Relaxed structures from a DFT study of NH3 adsorbed on Ru(0001) precovered with 1.9 chd per nm²

They can include metastable forms and reference structures, such as a clean host or a free molecule. Learned potentials proposed many of the starting structures, and made any amorphous part.

A slab (C18H27NRu100), relaxed in rev-vdW-DF2 with the first 50 atoms held:
146
Lattice="13.5531 0 0 -6.7765 11.7373 0 0 0 22.5" pbc="T T F"
Ru 0 1.565 6
Ru 2.711 1.565 6
Ru 5.421 1.565 6
Ru 8.132 1.565 6
Ru 10.842 1.565 6
Ru -1.355 3.912 6
Ru 1.355 3.912 6
Ru 4.066 3.912 6
Ru 6.777 3.912 6
Ru 9.487 3.912 6
Ru -2.711 6.26 6
Ru 0 6.26 6
Ru 2.711 6.26 6
Ru 5.421 6.26 6
Ru 8.132 6.26 6
Ru -4.066 8.607 6
Ru -1.355 8.607 6
Ru 1.355 8.607 6
Ru 4.066 8.607 6
Ru 6.776 8.607 6
Ru -5.421 10.955 6
Ru -2.711 10.955 6
Ru 0 10.955 6
Ru 2.711 10.955 6
Ru 5.421 10.955 6
Ru 1.355 0.782 8.138
Ru 4.066 0.782 8.138
Ru 6.777 0.782 8.138
Ru 9.487 0.782 8.138
Ru 12.198 0.782 8.138
Ru 0 3.13 8.138
Ru 2.711 3.13 8.138
Ru 5.421 3.13 8.138
Ru 8.132 3.13 8.138
Ru 10.843 3.13 8.138
Ru -1.355 5.477 8.138
Ru 1.355 5.477 8.138
Ru 4.066 5.477 8.138
Ru 6.777 5.477 8.138
Ru 9.487 5.477 8.138
Ru -2.711 7.825 8.138
Ru 0 7.825 8.138
Ru 2.711 7.825 8.138
Ru 5.421 7.825 8.138
Ru 8.132 7.825 8.138
Ru -4.066 10.172 8.138
Ru -1.355 10.172 8.138
Ru 1.355 10.172 8.138
Ru 4.066 10.172 8.138
Ru 6.777 10.172 8.138
Ru 1.356 8.598 10.249
Ru 0.002 1.571 10.258
Ru 2.716 1.57 10.282
Ru 5.425 1.569 10.257
Ru 8.131 1.566 10.257
Ru 10.853 1.572 10.287
Ru -1.359 3.916 10.269
Ru 1.363 3.914 10.265
Ru 4.066 3.91 10.267
Ru 6.774 3.903 10.284
Ru 9.487 3.909 10.283
Ru -2.714 6.263 10.278
Ru -0.002 6.252 10.283
Ru 2.71 6.26 10.272
Ru 5.425 6.269 10.287
Ru 8.133 6.264 10.273
Ru -4.064 8.604 10.251
Ru -1.349 8.608 10.275
Ru 4.055 8.608 10.254
Ru 6.777 8.603 10.264
Ru -5.431 10.943 10.287
Ru -2.702 10.945 10.288
Ru -0.002 10.96 10.264
Ru 2.7 10.957 10.289
Ru 5.42 10.953 10.277
Ru 1.374 0.766 12.312
Ru 4.069 0.775 12.329
Ru 9.522 0.792 12.319
Ru 12.191 0.787 12.32
Ru 5.435 3.124 12.332
Ru 8.107 3.149 12.328
Ru 6.797 5.425 12.326
Ru -1.388 5.526 12.325
Ru 4.076 5.475 12.336
Ru 9.488 5.481 12.328
Ru -2.722 7.786 12.327
Ru -0.006 7.817 12.322
Ru 2.721 7.842 12.319
Ru -4.078 10.169 12.322
Ru 4.046 10.195 12.327
Ru 6.834 0.808 12.39
Ru 0.041 3.112 12.367
Ru 2.711 3.082 12.377
Ru 10.839 3.135 12.399
Ru 1.372 5.508 12.406
Ru 5.434 7.816 12.376
Ru 8.131 7.771 12.386
Ru -1.382 10.153 12.398
Ru 1.354 10.19 12.373
Ru 6.767 10.198 12.402
H 4.331 0.524 14.393
C 0.679 3.301 14.438
H 3.845 5.331 14.379
H -4.423 10.107 14.388
C 7.382 0.362 14.467
C 2.096 2.825 14.456
C 0.532 4.747 14.48
C 7.484 7.53 14.465
C 6.056 7.964 14.45
C 5.858 9.398 14.481
C -0.202 9.762 14.478
C 0.942 10.645 14.453
N 10.759 3.123 14.608
C 1.654 5.632 14.582
C -1.549 10.249 14.574
C 6.95 10.324 14.58
H 8.273 0.963 14.726
H 2.14 1.749 14.712
H -0.461 5.171 14.7
H 7.564 6.458 14.721
H -0.031 8.695 14.694
H 4.844 9.774 14.691
H 9.813 3.394 14.899
H 1.411 6.658 14.882
H -2.278 9.49 14.879
H 6.664 11.341 14.876
H 10.955 2.177 14.953
H -0.055 2.72 15.021
H -2.129 3.778 15.032
H 5.314 7.36 14.993
H 1.838 10.3 14.989
C 2.988 5.121 15.095
C -5.258 9.857 15.111
C -1.816 11.647 15.109
C 6.236 0.691 15.428
H 6.031 1.773 15.435
H 4.013 3.235 15.415
C 2.982 3.626 15.413
H -4.172 8 15.431
C 8.34 8.361 15.424
H 3.283 5.706 15.987
H -4.989 10.45 16.006
H -2.464 11.583 16.004
H 2.582 3.495 16.442
H 7.939 8.213 16.45
H 6.562 0.412 16.453

A slab (C18H27NRu100), relaxed in rev-vdW-DF2 with the first 50 atoms held:
146
Lattice="13.5531 0 0 -6.7765 11.7373 0 0 0 22.5" pbc="T T F"
Ru 0 1.565 6
Ru 2.711 1.565 6
Ru 5.421 1.565 6
Ru 8.132 1.565 6
Ru 10.842 1.565 6
Ru -1.355 3.912 6
Ru 1.355 3.912 6
Ru 4.066 3.912 6
Ru 6.777 3.912 6
Ru 9.487 3.912 6
Ru -2.711 6.26 6
Ru 0 6.26 6
Ru 2.711 6.26 6
Ru 5.421 6.26 6
Ru 8.132 6.26 6
Ru -4.066 8.607 6
Ru -1.355 8.607 6
Ru 1.355 8.607 6
Ru 4.066 8.607 6
Ru 6.776 8.607 6
Ru -5.421 10.955 6
Ru -2.711 10.955 6
Ru 0 10.955 6
Ru 2.711 10.955 6
Ru 5.421 10.955 6
Ru 1.355 0.782 8.138
Ru 4.066 0.782 8.138
Ru 6.777 0.782 8.138
Ru 9.487 0.782 8.138
Ru 12.198 0.782 8.138
Ru 0 3.13 8.138
Ru 2.711 3.13 8.138
Ru 5.421 3.13 8.138
Ru 8.132 3.13 8.138
Ru 10.843 3.13 8.138
Ru -1.355 5.477 8.138
Ru 1.355 5.477 8.138
Ru 4.066 5.477 8.138
Ru 6.777 5.477 8.138
Ru 9.487 5.477 8.138
Ru -2.711 7.825 8.138
Ru 0 7.825 8.138
Ru 2.711 7.825 8.138
Ru 5.421 7.825 8.138
Ru 8.132 7.825 8.138
Ru -4.066 10.172 8.138
Ru -1.355 10.172 8.138
Ru 1.355 10.172 8.138
Ru 4.066 10.172 8.138
Ru 6.777 10.172 8.138
Ru -0.002 1.564 10.242
Ru 5.419 6.26 10.249
Ru -1.357 8.602 10.241
Ru 2.704 1.565 10.279
Ru 5.424 1.568 10.287
Ru 8.13 1.563 10.259
Ru 10.836 1.566 10.292
Ru -1.356 3.908 10.284
Ru 1.356 3.91 10.279
Ru 4.061 3.921 10.263
Ru 6.763 3.899 10.282
Ru 9.479 3.904 10.277
Ru -2.704 6.252 10.256
Ru -0.001 6.27 10.282
Ru 2.722 6.261 10.28
Ru 8.138 6.255 10.273
Ru -4.065 8.6 10.279
Ru 1.355 8.596 10.267
Ru 4.067 8.607 10.26
Ru 6.774 8.618 10.276
Ru 0.017 10.94 10.289
Ru 5.439 10.95 10.281
Ru -5.41 10.956 10.258
Ru -2.717 10.957 10.282
Ru 2.705 10.951 10.279
Ru 4.09 0.755 12.304
Ru 6.791 0.776 12.332
Ru 9.474 0.782 12.328
Ru 12.185 0.78 12.322
Ru 2.704 3.125 12.34
Ru 8.132 3.104 12.326
Ru 0.03 3.156 12.315
Ru -1.351 5.459 12.322
Ru 1.325 5.46 12.31
Ru 6.8 5.488 12.324
Ru 9.495 5.493 12.318
Ru -2.731 7.793 12.317
Ru 5.411 7.828 12.31
Ru 8.148 7.773 12.308
Ru 2.755 7.851 12.346
Ru -4.048 10.119 12.347
Ru -1.382 10.178 12.324
Ru 4.1 10.19 12.309
Ru 10.822 3.143 12.393
Ru 6.8 10.119 12.449
Ru 1.361 0.813 12.476
Ru 5.414 3.076 12.456
Ru 4.058 5.525 12.483
Ru -0.04 7.79 12.47
Ru 1.406 10.18 12.453
H 7.027 5.628 14.229
H -1.592 10.287 14.245
H 12.01 0.836 14.268
C 1.755 8.829 14.342
C -5.391 10.444 14.325
C 4.1 3.432 14.355
C 1.727 0.118 14.508
H 3.279 2.702 14.512
C 3.75 4.843 14.523
C 0.702 7.828 14.51
H 2.804 8.482 14.491
H -4.562 9.711 14.465
C 0.681 1.088 14.598
C 5.451 2.989 14.623
N 10.776 3.279 14.603
C 4.788 5.825 14.59
C -0.663 8.245 14.583
C 6.819 9.983 14.613
C 1.473 10.221 14.623
H 10.277 4.145 14.833
H 2.737 0.353 14.861
H 5.557 1.941 14.924
H 2.744 5.075 14.886
H 0.991 6.831 14.856
H -1.378 7.492 14.928
H 6.734 8.928 14.901
H 2.335 10.829 14.921
C 12.843 0.644 15.022
H 0.971 2.077 14.966
H 10.27 2.486 15.011
H -1.832 3.334 14.996
C 6.194 5.403 14.982
H 4.491 6.809 14.964
C -0.989 9.669 14.996
H 7.374 3.626 15.361
C 6.318 3.942 15.417
C 0.223 10.494 15.432
H 4.912 10.591 15.42
C 5.967 10.914 15.446
H -0.024 11.569 15.398
H 6.54 6.068 15.796
H -1.733 9.631 15.815
H 12.512 1.287 15.861
H 6.016 3.868 16.483
H 0.444 10.251 16.493
H 6.301 10.833 16.501

A slab (C18H27NRu100), relaxed in rev-vdW-DF2 with the first 50 atoms held:
146
Lattice="13.5531 0 0 -6.7765 11.7373 0 0 0 22.5" pbc="T T F"
Ru 0 1.565 6
Ru 2.711 1.565 6
Ru 5.421 1.565 6
Ru 8.132 1.565 6
Ru 10.842 1.565 6
Ru -1.355 3.912 6
Ru 1.355 3.912 6
Ru 4.066 3.912 6
Ru 6.777 3.912 6
Ru 9.487 3.912 6
Ru -2.711 6.26 6
Ru 0 6.26 6
Ru 2.711 6.26 6
Ru 5.421 6.26 6
Ru 8.132 6.26 6
Ru -4.066 8.607 6
Ru -1.355 8.607 6
Ru 1.355 8.607 6
Ru 4.066 8.607 6
Ru 6.776 8.607 6
Ru -5.421 10.955 6
Ru -2.711 10.955 6
Ru 0 10.955 6
Ru 2.711 10.955 6
Ru 5.421 10.955 6
Ru 1.355 0.782 8.138
Ru 4.066 0.782 8.138
Ru 6.777 0.782 8.138
Ru 9.487 0.782 8.138
Ru 12.198 0.782 8.138
Ru 0 3.13 8.138
Ru 2.711 3.13 8.138
Ru 5.421 3.13 8.138
Ru 8.132 3.13 8.138
Ru 10.843 3.13 8.138
Ru -1.355 5.477 8.138
Ru 1.355 5.477 8.138
Ru 4.066 5.477 8.138
Ru 6.777 5.477 8.138
Ru 9.487 5.477 8.138
Ru -2.711 7.825 8.138
Ru 0 7.825 8.138
Ru 2.711 7.825 8.138
Ru 5.421 7.825 8.138
Ru 8.132 7.825 8.138
Ru -4.066 10.172 8.138
Ru -1.355 10.172 8.138
Ru 1.355 10.172 8.138
Ru 4.066 10.172 8.138
Ru 6.777 10.172 8.138
Ru -0.001 1.573 10.258
Ru 2.713 1.571 10.28
Ru 5.417 1.57 10.251
Ru 8.13 1.561 10.265
Ru 10.853 1.575 10.285
Ru -1.357 3.919 10.271
Ru 1.36 3.914 10.266
Ru 4.067 3.912 10.268
Ru 6.777 3.902 10.283
Ru 9.486 3.907 10.284
Ru -2.711 6.263 10.279
Ru -0.002 6.254 10.282
Ru 2.707 6.261 10.271
Ru 5.426 6.269 10.287
Ru 8.133 6.264 10.272
Ru -4.064 8.602 10.251
Ru -1.356 8.619 10.281
Ru 1.358 8.607 10.254
Ru 4.055 8.603 10.254
Ru 6.777 8.603 10.264
Ru -5.431 10.941 10.286
Ru -2.707 10.954 10.281
Ru 0.002 10.953 10.266
Ru 2.703 10.954 10.281
Ru 5.423 10.955 10.273
Ru 1.377 0.764 12.31
Ru 4.048 0.782 12.32
Ru 9.536 0.778 12.317
Ru 12.186 0.791 12.319
Ru 5.437 3.122 12.332
Ru 8.107 3.141 12.329
Ru 6.798 5.422 12.326
Ru -1.388 5.523 12.326
Ru 4.077 5.475 12.335
Ru 9.486 5.478 12.327
Ru -2.724 7.788 12.326
Ru -0.004 7.834 12.328
Ru 2.721 7.845 12.32
Ru -4.078 10.172 12.325
Ru 4.056 10.191 12.321
Ru 6.801 0.775 12.383
Ru 0.047 3.11 12.377
Ru 2.716 3.081 12.37
Ru 10.841 3.139 12.401
Ru 1.373 5.505 12.41
Ru 5.437 7.816 12.376
Ru 8.132 7.769 12.386
Ru -1.378 10.15 12.404
Ru 1.399 10.198 12.38
Ru 6.772 10.201 12.398
C 0.728 3.288 14.441
H 3.884 5.332 14.359
H -0.065 8.132 14.37
H -4.428 10.11 14.384
C 6.978 0.134 14.451
C 2.15 2.822 14.455
C 0.57 4.733 14.492
C 7.483 7.529 14.464
C 6.054 7.961 14.452
C 5.853 9.395 14.48
C 1.304 10.864 14.46
C -1.133 11.308 14.49
N 10.746 3.163 14.605
C 1.689 5.623 14.584
C -1.366 9.897 14.585
C 6.945 10.322 14.576
H 4.806 0.251 14.713
H 2.204 1.747 14.711
H -0.426 5.14 14.727
H 7.564 6.457 14.721
H 4.839 9.769 14.694
H 2.269 11.343 14.711
H 9.88 2.7 14.898
H 10.726 4.13 14.947
H 1.445 6.644 14.895
H -2.377 9.613 14.891
H 6.658 11.339 14.871
H 7.116 1.081 14.993
H 0.011 2.702 15.042
H 11.542 2.67 15.022
H 5.313 7.357 14.995
C 3.031 5.121 15.082
C -0.274 8.976 15.099
C -5.264 9.857 15.108
H 4.07 3.241 15.399
C 3.037 3.628 15.405
H -4.171 8.004 15.425
C 8.339 8.363 15.421
H 1.879 8.987 15.409
C 1.035 9.698 15.413
H 3.334 5.712 15.967
H -0.644 8.43 15.988
H -4.994 10.453 16.002
H 2.646 3.498 16.437
H 7.941 8.214 16.448
H 0.962 10.106 16.444

A slab (C18H27NRu100), relaxed in rev-vdW-DF2 with the first 50 atoms held:
146
Lattice="13.5531 0 0 -6.7765 11.7373 0 0 0 22.5" pbc="T T F"
Ru 0 1.565 6
Ru 2.711 1.565 6
Ru 5.421 1.565 6
Ru 8.132 1.565 6
Ru 10.842 1.565 6
Ru -1.355 3.912 6
Ru 1.355 3.912 6
Ru 4.066 3.912 6
Ru 6.777 3.912 6
Ru 9.487 3.912 6
Ru -2.711 6.26 6
Ru 0 6.26 6
Ru 2.711 6.26 6
Ru 5.421 6.26 6
Ru 8.132 6.26 6
Ru -4.066 8.607 6
Ru -1.355 8.607 6
Ru 1.355 8.607 6
Ru 4.066 8.607 6
Ru 6.776 8.607 6
Ru -5.421 10.955 6
Ru -2.711 10.955 6
Ru 0 10.955 6
Ru 2.711 10.955 6
Ru 5.421 10.955 6
Ru 1.355 0.782 8.138
Ru 4.066 0.782 8.138
Ru 6.777 0.782 8.138
Ru 9.487 0.782 8.138
Ru 12.198 0.782 8.138
Ru 0 3.13 8.138
Ru 2.711 3.13 8.138
Ru 5.421 3.13 8.138
Ru 8.132 3.13 8.138
Ru 10.843 3.13 8.138
Ru -1.355 5.477 8.138
Ru 1.355 5.477 8.138
Ru 4.066 5.477 8.138
Ru 6.777 5.477 8.138
Ru 9.487 5.477 8.138
Ru -2.711 7.825 8.138
Ru 0 7.825 8.138
Ru 2.711 7.825 8.138
Ru 5.421 7.825 8.138
Ru 8.132 7.825 8.138
Ru -4.066 10.172 8.138
Ru -1.355 10.172 8.138
Ru 1.355 10.172 8.138
Ru 4.066 10.172 8.138
Ru 6.777 10.172 8.138
Ru 4.059 8.606 10.25
Ru 0.012 1.565 10.276
Ru 2.71 1.571 10.254
Ru 5.43 1.561 10.287
Ru 8.14 1.566 10.251
Ru 10.839 1.568 10.285
Ru -1.352 3.914 10.273
Ru 1.361 3.914 10.257
Ru 4.072 3.916 10.263
Ru 6.769 3.908 10.256
Ru 9.482 3.913 10.257
Ru 5.42 6.246 10.285
Ru -2.709 6.257 10.27
Ru -0.005 6.264 10.278
Ru 2.717 6.259 10.282
Ru 8.122 6.254 10.283
Ru -4.067 8.615 10.283
Ru -1.357 8.616 10.257
Ru 1.358 8.605 10.277
Ru 6.777 8.611 10.28
Ru -2.729 10.946 10.29
Ru -0.001 10.947 10.278
Ru -5.429 10.964 10.267
Ru 2.708 10.96 10.264
Ru 5.418 10.956 10.278
Ru 4.086 0.802 12.323
Ru 6.784 0.787 12.326
Ru 12.22 0.819 12.308
Ru 2.687 3.148 12.31
Ru 5.456 3.129 12.339
Ru 8.165 3.104 12.302
Ru 0.025 3.158 12.317
Ru -1.33 5.5 12.327
Ru 1.321 5.477 12.328
Ru 9.496 5.496 12.314
Ru -2.7 7.794 12.334
Ru -0.031 7.803 12.327
Ru 2.669 7.801 12.314
Ru 5.444 7.844 12.323
Ru 8.16 7.779 12.315
Ru -1.367 10.147 12.321
Ru 6.78 10.152 12.347
Ru 9.53 0.794 12.39
Ru 10.856 3.163 12.393
Ru 6.799 5.455 12.438
Ru -4.078 10.122 12.45
Ru 1.319 10.16 12.401
Ru 4.061 10.195 12.353
Ru 1.365 0.846 12.5
Ru 4.04 5.53 12.475
H 4.331 0.906 14.232
H 5.337 8.079 14.236
H 7.044 0.537 14.45
C 5.78 4.445 14.373
C -5.382 10.463 14.356
C 3.613 10.579 14.434
C 1.054 0.138 14.532
C 10.085 0.306 14.453
H 6.01 3.367 14.519
C 4.393 4.853 14.528
C 2.439 9.725 14.456
H 7.346 9.733 14.508
C 2.097 1.115 14.601
N 10.974 3.405 14.585
C 6.842 5.399 14.609
C 4.067 6.244 14.595
C -4.033 10.014 14.619
C 1.11 10.246 14.585
H 11.008 0.859 14.711
H 2.583 8.653 14.655
H 3.663 4.1 14.84
H 10.92 4.407 14.801
H 0.052 0.373 14.905
H -1.682 3.052 14.935
H 7.805 4.961 14.899
H 3.055 6.47 14.947
H -3.926 8.96 14.904
H 0.351 9.507 14.867
C 3.502 0.685 14.991
H 1.802 2.102 14.971
C 5.131 7.247 15
H 4.481 10.224 15.011
H 10.206 2.917 15.056
C 0.889 11.638 15.147
C 6.461 6.619 15.42
H 7.267 7.372 15.378
H -2.104 10.633 15.359
C -3.157 10.956 15.415
C 8.968 0.643 15.45
H 8.753 1.728 15.484
H 3.852 1.341 15.811
H 4.736 7.87 15.824
H 0.266 11.572 16.06
H 9.31 0.35 16.466
H 6.372 6.307 16.482
H -3.457 10.88 16.482
